Relaxed structures from a DFT study of NO adsorbed on a free sheet of graphene

They can include metastable forms and reference structures, such as a clean host or a free molecule. Learned potentials proposed many of the starting structures, and made any amorphous part.

A slab (C50NO, net moment 1 μB), relaxed in r2SCAN+rVV10 with the first atom held:
52
Lattice="12.2736 0 0 -6.1368 10.6293 0 0 0 17" pbc="T T F"
C 0 0 5.001
C 2.455 0 5.007
C 4.909 0 5.009
C 7.364 0 5.005
C 9.819 0 4.999
C 0 1.417 4.999
C 2.455 1.417 5.008
C 4.909 1.417 5.01
C 7.364 1.417 5.004
C 9.819 1.417 4.992
C -1.228 2.125 4.993
C 1.227 2.126 5.004
C 3.682 2.126 5.01
C 6.137 2.126 5.008
C 8.592 2.125 4.997
C -1.227 3.544 4.994
C 1.227 3.543 5.005
C 3.682 3.543 5.01
C 6.137 3.543 5.008
C 8.592 3.543 4.999
C -2.455 4.252 4.994
C 0 4.252 5.001
C 2.454 4.252 5.008
C 4.909 4.252 5.01
C 7.364 4.252 5.005
C -2.455 5.669 5.002
C 0 5.669 5.005
C 2.455 5.669 5.009
C 4.91 5.669 5.01
C 7.364 5.669 5.007
C -3.682 6.378 5.006
C -1.227 6.378 5.005
C 1.227 6.378 5.008
C 3.682 6.378 5.009
C 6.137 6.378 5.009
C -3.682 7.795 5.008
C -1.227 7.795 5.008
C 1.227 7.795 5.008
C 3.682 7.795 5.008
C 6.137 7.795 5.008
C -4.91 8.503 5.007
C -2.455 8.503 5.008
C 0 8.503 5.008
C 2.455 8.503 5.007
C 4.909 8.503 5.006
C -4.909 9.921 5.005
C -2.455 9.921 5.009
C 0 9.92 5.008
C 2.455 9.92 5.004
C 4.909 9.92 5.002
N 10.672 2.718 7.88
O 9.539 2.862 8.011

A slab (C50NO, net moment 1 μB), relaxed in r2SCAN+rVV10 with the first atom held:
52
Lattice="12.2736 0 0 -6.1368 10.6293 0 0 0 17" pbc="T T F"
C 0 0 5.001
C 2.455 0.001 5.005
C 4.909 0.001 5.008
C 7.364 0.001 5.007
C 9.819 0.001 5.004
C 0 1.418 4.994
C 2.455 1.418 5
C 4.91 1.418 5.006
C 7.364 1.418 5.006
C 9.819 1.418 4.999
C -1.228 2.127 4.992
C 1.228 2.127 4.994
C 3.682 2.126 5.003
C 6.137 2.126 5.007
C 8.591 2.126 5.003
C -1.228 3.543 4.996
C 1.228 3.544 4.994
C 3.682 3.544 5.003
C 6.137 3.544 5.007
C 8.592 3.544 5.004
C -2.455 4.252 5.003
C 0 4.252 4.998
C 2.455 4.252 5.001
C 4.91 4.252 5.006
C 7.364 4.252 5.007
C -2.455 5.669 5.006
C 0 5.669 5.004
C 2.455 5.669 5.005
C 4.91 5.67 5.008
C 7.364 5.669 5.008
C -3.682 6.378 5.009
C -1.227 6.378 5.007
C 1.227 6.378 5.006
C 3.682 6.378 5.008
C 6.137 6.378 5.009
C -3.682 7.795 5.009
C -1.227 7.795 5.009
C 1.228 7.795 5.008
C 3.682 7.795 5.008
C 6.137 7.795 5.009
C -4.909 8.504 5.008
C -2.455 8.504 5.009
C 0 8.504 5.009
C 2.455 8.504 5.008
C 4.91 8.504 5.008
C -4.91 9.921 5.005
C -2.455 9.921 5.008
C 0 9.921 5.008
C 2.455 9.921 5.007
C 4.91 9.921 5.004
N 0.216 2.003 7.869
O -0.093 3.103 7.995

A slab (C50NO, net moment 1 μB), relaxed in r2SCAN+rVV10 with the first atom held:
52
Lattice="12.2736 0 0 -6.1368 10.6293 0 0 0 17" pbc="T T F"
C 0 0 5.001
C 2.455 0.001 5.003
C 4.91 0.001 5.005
C 7.364 0.001 5.005
C 9.819 0.001 5.002
C 0 1.418 4.994
C 2.455 1.418 4.998
C 4.91 1.418 5.003
C 7.364 1.418 5.004
C 9.819 1.418 4.998
C -1.228 2.127 4.991
C 1.228 2.127 4.992
C 3.682 2.126 5
C 6.137 2.126 5.004
C 8.591 2.126 5.001
C -1.228 3.543 4.994
C 1.228 3.544 4.991
C 3.682 3.544 5
C 6.137 3.543 5.004
C 8.592 3.543 5.002
C -2.455 4.252 5
C 0.001 4.252 4.995
C 2.455 4.252 4.998
C 4.91 4.252 5.003
C 7.364 4.252 5.004
C -2.454 5.669 5.004
C 0 5.669 5.001
C 2.455 5.669 5.002
C 4.91 5.67 5.005
C 7.364 5.669 5.006
C -3.682 6.378 5.006
C -1.227 6.378 5.004
C 1.228 6.378 5.003
C 3.682 6.378 5.005
C 6.137 6.378 5.006
C -3.682 7.795 5.007
C -1.227 7.795 5.006
C 1.228 7.795 5.005
C 3.682 7.795 5.006
C 6.137 7.795 5.007
C -4.909 8.504 5.007
C -2.455 8.504 5.007
C 0 8.504 5.006
C 2.455 8.504 5.006
C 4.91 8.504 5.006
C -4.91 9.921 5.004
C -2.455 9.921 5.005
C 0 9.921 5.006
C 2.455 9.921 5.005
C 4.91 9.921 5.003
N 0.27 2.039 7.879
O -0.1 3.121 7.992

A slab (C50NO, net moment 1 μB), relaxed in r2SCAN+rVV10 with the first atom held:
52
Lattice="12.2736 0 0 -6.1368 10.6293 0 0 0 17" pbc="T T F"
C 0 0 5.001
C 2.455 0 5.002
C 4.909 0 5
C 7.364 0 5
C 9.819 0 5.001
C 0 1.417 5.001
C 2.455 1.417 5.003
C 4.909 1.417 5.003
C 7.364 1.417 5.002
C 9.819 1.417 5.002
C -1.227 2.126 5.001
C 1.227 2.126 5.003
C 3.682 2.126 5.005
C 6.137 2.126 5.004
C 8.591 2.126 5.002
C -1.227 3.543 4.999
C 1.227 3.543 5.001
C 3.682 3.543 5.005
C 6.137 3.543 5.005
C 8.591 3.543 5.002
C -2.455 4.252 4.999
C 0 4.251 4.997
C 2.454 4.252 5.003
C 4.909 4.252 5.006
C 7.364 4.252 5.004
C -2.455 5.668 4.995
C 0 5.669 4.991
C 2.455 5.669 5.001
C 4.909 5.669 5.005
C 7.364 5.669 5.003
C -3.682 6.377 5
C -1.228 6.377 4.989
C 1.227 6.378 4.995
C 3.682 6.378 5.003
C 6.137 6.378 5.005
C -3.682 7.795 5
C -1.227 7.795 4.99
C 1.227 7.795 4.992
C 3.682 7.795 5.002
C 6.137 7.795 5.003
C -4.909 8.503 5.002
C -2.455 8.504 4.996
C 0.001 8.504 4.989
C 2.455 8.504 4.998
C 4.909 8.503 5.003
C -4.909 9.921 5.002
C -2.455 9.92 5
C 0 9.921 4.996
C 2.455 9.921 5
C 4.91 9.921 5.001
N -0.781 7.457 7.873
O 0.241 6.946 8.001
